Relaxed crystal structures

BaNb2O6 (C2221), relaxed in r2SCAN:
{"group": "C222_1", "cell": {"a": 7.821, "b": 12.28, "c": 10.34}, "sites": [["Ba", "4b", 0, 0.0735, 0.25], ["Ba", "4b", 0, 0.6304, 0.25], ["Nb", "8c", 0.2284, 0.3617, 0.0722], ["Nb", "8c", 0.2318, 0.1431, 0.9228], ["O", "4a", 0.1979, 0, 0], ["O", "4a", 0.8089, 0, 0], ["O", "8c", -0.0003, 0.3799, 0.4649], ["O", "8c", -0.0021, 0.1589, 0.6146], ["O", "8c", 0.2197, 0.201, 0.3914], ["O", "8c", 0.2147, 0.4189, 0.25], ["O", "8c", 0.2191, 0.2035, 0.1078]]}

BaNiO2 (Pnma), relaxed in r2SCAN:
{"group": "Pbnm", "cell": {"a": 5.43, "b": 9.612, "c": 4.782}, "sites": [["Ba", "4c", -0.0068, 0.3255, 0.25], ["Ni", "4a", 0, 0, 0], ["O", "4c", 0.7652, 0.0696, 0.25], ["O", "4c", 1.0152, 0.8506, 0.25]]}
